Relaxed structures from a DFT study of Al substituting for Ni at the asymmetric 35.4° grain boundary (1 -4 1)/(-11 -4 5) (Σ27) in CsCl-type NiAl

They can include metastable forms and reference structures, such as a clean host or a free molecule. Learned potentials proposed many of the starting structures, and made any amorphous part.

A form of the boundary (Al155Ni123), relaxed in r2SCAN:
278
Lattice="9.498 0 -0.0033 -4.3173 10.99 0.0012 -3.9117 8.4997 33.9978" pbc="T T T"
Ni -2.159 5.495 0.001
Al 2.59 5.495 -0.002
Ni -0.398 9.164 0.018
Al 4.327 9.155 0.002
Ni 3.022 0.819 0.681
Al 7.752 0.821 0.687
Al 0.002 4.462 0.656
Ni 4.754 4.466 0.658
Al 1.74 8.137 0.67
Ni -3.004 8.151 0.659
Ni 2.151 3.454 1.336
Ni -3.885 10.8 1.342
Al 6.887 3.435 1.353
Al -0.864 7.135 1.356
Ni 3.906 7.089 1.351
Al 0.86 10.814 1.379
Ni 1.298 6.064 2.016
Al 6.069 6.105 2.011
Al -1.718 9.778 2.023
Ni 3.022 9.784 2.033
Ni -0.444 2.447 2.065
Al 4.31 2.444 2.052
Ni -1.277 5.042 2.634
Al 1.723 1.444 2.7
Al 3.47 5.029 2.68
Ni 0.463 8.766 2.693
Al 5.197 8.75 2.676
Ni 6.464 1.451 2.773
Al 2.607 7.708 3.296
Al 0.853 4.061 3.404
Ni 5.644 4.054 3.413
Ni -2.149 7.784 3.423
Al 4.294 11.399 3.373
Ni -0.504 11.442 3.463
Al -0.009 6.678 3.982
Ni 4.737 6.655 3.982
Ni 3.012 3.03 4.144
Ni -3.002 10.411 4.052
Al 1.706 10.434 4.099
Al 7.819 3.088 4.159
Al 6.962 5.694 4.627
Ni 0.432 1.977 4.7
Ni 2.227 5.657 4.688
Ni 3.865 9.339 4.654
Al -0.836 9.434 4.715
Al 5.141 2.02 4.782
Ni 1.317 8.323 5.24
Al 5.978 8.248 5.404
Al 4.471 4.731 5.498
Ni 3.042 12.05 5.498
Al -1.763 12.03 5.705
Al 1.674 3.669 6.029
Al 3.434 7.306 5.951
Ni -1.282 7.487 5.966
Al 5.105 10.863 5.986
Ni 6.473 3.499 6.175
Al 0.862 6.345 6.524
Al 2.724 9.826 6.747
Ni 3.966 2.803 6.879
Al -0.455 2.378 6.965
Al -2.048 5.453 7.113
Al 0.292 9.013 7.338
Al 1.341 12.039 7.27
Al 3.029 5.07 7.838
Al -2.286 8.907 7.798
Ni -3.128 11.316 7.79
Al 4.818 7.151 8.15
Ni 5.388 4.822 8.208
Ni 1.881 2.808 8.35
Ni -0.618 6.893 8.283
Ni 3.582 11.657 8.262
Al 0.281 4.62 8.467
Al -0.94 11.612 8.497
Al 6.945 3.003 8.551
Al 4.899 9.7 8.841
Al 1.661 7.3 9.076
Al 4.103 3.177 9.434
Al -2.183 5.683 9.745
Al 2.29 10.037 9.726
Al -3.865 12.338 9.719
Ni 1.177 12.204 9.774
Ni -2.418 10.174 10.015
Ni 3.662 8.029 10.2
Al -1.013 8.136 10.182
Al 4.717 5.793 10.415
Ni 0.174 5.926 10.507
Al 1.529 3.799 10.615
Ni 6.149 3.766 10.652
Ni -1.581 12.653 10.732
Al 3.225 12.681 10.918
Ni 4.498 10.519 11.091
Al -0.216 10.592 11.073
Al 5.827 8.37 11.231
Ni 1.139 8.425 11.323
Al 2.395 6.31 11.561
Al -1.144 4.173 11.74
Ni 3.68 4.108 11.785
Al 0.644 13.043 12.026
Ni -4.093 13.07 11.981
Ni 1.97 10.918 12.077
Al -2.783 11.038 12.222
Al 3.293 8.838 12.444
Ni -1.556 8.94 12.356
Al -0.303 6.815 12.637
Ni 1.008 4.707 12.819
Al 5.868 4.646 12.863
Al -1.959 13.537 13.082
Al 4.04 11.497 13.307
Al 0.588 9.44 13.514
Ni 5.421 9.399 13.538
Al -2.849 7.273 13.714
Ni 1.884 7.301 13.768
Al 3.222 5.206 13.95
Ni -1.534 5.202 14.037
Al -4.606 14.06 14.178
Ni 0.159 14.098 14.207
Al 1.471 11.963 14.346
Ni -3.332 11.964 14.42
Al -1.928 9.898 14.62
Ni 2.756 9.861 14.615
Al 4.099 7.734 14.832
Ni -0.674 7.757 14.829
Ni 5.413 5.597 15.078
Al 0.634 5.65 15.114
Ni -2.386 14.517 15.293
Al 2.372 14.485 15.279
Al -1.099 12.406 15.492
Ni 3.667 12.387 15.555
Ni 0.219 10.304 15.795
Al 4.936 10.298 15.781
Ni -3.245 8.212 15.967
Al 1.488 8.211 15.999
Al -1.944 6.133 16.237
Ni 2.807 6.137 16.192
Ni -4.984 15.009 16.435
Al -0.246 15.001 16.454
Ni 1.058 12.896 16.578
Al -3.694 12.908 16.676
Ni -2.386 10.826 16.866
Al 2.361 10.791 16.89
Al -1.092 8.699 17.106
Ni 3.655 8.663 17.13
Al 4.963 6.582 17.32
Ni 0.211 6.594 17.417
Al 1.515 4.488 17.542
Ni 6.253 4.481 17.561
Ni -1.538 13.353 17.804
Al 3.213 13.357 17.759
Al -0.219 11.279 17.997
Ni 4.514 11.278 18.029
Al -3.667 9.191 18.215
Ni 1.05 9.186 18.201
Ni -2.398 7.102 18.441
Al 2.368 7.084 18.503
Al -1.103 5.005 18.717
Ni 3.655 4.973 18.703
Al 0.635 13.84 18.882
Ni -4.144 13.893 18.918
Ni 1.943 11.733 19.167
Al -2.83 11.755 19.164
Ni -1.487 9.629 19.381
Al 3.197 9.592 19.376
Al -0.202 7.526 19.65
Ni 4.601 7.526 19.576
Ni 1.11 5.392 19.788
Al 5.875 5.429 19.818
Al -1.953 14.284 20.046
Ni 2.803 14.287 19.959
Ni -0.615 12.189 20.228
Al 4.118 12.216 20.282
Al 0.681 10.05 20.482
Ni -4.152 10.091 20.458
Al -2.771 7.993 20.689
Al 3.228 5.953 20.914
Al -4.599 14.843 21.133
Ni 0.261 14.782 21.177
Al 1.572 12.675 21.359
Ni 2.824 10.55 21.639
Al -2.024 10.652 21.552
Al 4.052 8.451 21.774
Ni -0.701 8.572 21.919
Al 0.625 6.447 21.97
Ni 5.362 6.42 22.015
Ni -2.411 15.382 22.21
Al 2.413 15.316 22.255
Al -1.126 13.18 22.435
Ni 0.13 11.065 22.673
Al -4.558 11.12 22.765
Al 1.485 8.898 22.923
Ni -3.229 8.971 22.905
Al -1.956 6.809 23.077
Ni 2.85 6.836 23.264
Ni -4.881 15.724 23.344
Al -0.26 15.69 23.381
Ni 1.095 13.564 23.488
Al -3.448 13.696 23.58
Al 2.282 11.353 23.813
Ni -2.393 11.461 23.796
Ni 3.687 9.316 23.981
Ni 0.092 7.285 24.222
Al 5.133 7.152 24.277
Al -1.021 9.452 24.269
Al 3.452 13.807 24.251
Al -2.834 16.313 24.562
Al -0.392 12.19 24.92
Al -3.63 9.79 25.155
Al -5.676 16.486 25.445
Al 2.209 7.877 25.498
Al 0.987 14.869 25.529
Ni -0.612 16.681 25.646
Ni -2.313 7.832 25.734
Ni 1.887 12.596 25.713
Al -3.549 12.339 25.846
Ni -4.119 14.668 25.787
Ni 4.397 8.174 26.206
Al 3.555 10.582 26.198
Al -1.76 14.419 26.158
Al -0.072 7.45 26.726
Al 0.977 10.477 26.658
Al 3.317 14.036 26.882
Al 1.724 17.112 27.031
Ni -2.697 16.687 27.117
Al -1.455 9.663 27.249
Al 0.407 13.144 27.472
Ni -5.204 15.991 27.821
Al -3.836 8.627 28.01
Ni 2.551 12.002 28.03
Al -2.165 12.184 28.045
Al -0.405 15.821 27.967
Al 3.031 7.46 28.29
Ni -1.773 7.44 28.498
Al -3.202 14.759 28.497
Al -4.709 11.242 28.592
Ni -0.048 11.166 28.756
Al -3.872 17.469 29.214
Al 2.105 10.056 29.281
Ni -2.596 10.151 29.342
Ni -0.958 13.832 29.307
Ni 0.837 17.513 29.295
Al -5.693 13.796 29.369
Al -6.55 16.402 29.836
Al -0.437 9.055 29.897
Ni 4.271 9.078 29.944
Ni -1.743 16.459 29.851
Ni -3.468 12.835 30.014
Al 1.278 12.812 30.014
Ni 1.773 8.048 30.532
Al -3.025 8.091 30.623
Ni 3.418 11.706 30.573
Ni -4.375 15.436 30.583
Al 0.416 15.429 30.592
Al -1.338 11.781 30.699
Ni -5.195 18.038 31.223
Al -3.928 10.74 31.32
Ni 0.806 10.724 31.303
Al -2.201 14.461 31.315
Al -0.454 18.046 31.296
Ni 2.546 14.448 31.362
Al -3.041 17.045 31.944
Ni 1.713 17.042 31.931
Ni -1.753 9.706 31.962
Al 2.987 9.712 31.973
Al -4.8 13.385 31.985
Ni -0.029 13.426 31.979
Al 0.409 8.676 32.616
Ni -2.638 12.4 32.645
Al 2.133 12.355 32.64
Al -5.618 16.055 32.643
Ni 5.154 8.69 32.654
Ni -0.882 16.035 32.659
Ni 4.273 11.338 33.337
Al -0.472 11.353 33.325
Ni -3.485 15.024 33.338
Al 1.267 15.027 33.339
Al -6.483 18.668 33.309
Ni -1.753 18.671 33.314
Al -3.058 10.334 33.994
Ni 1.667 10.326 33.978
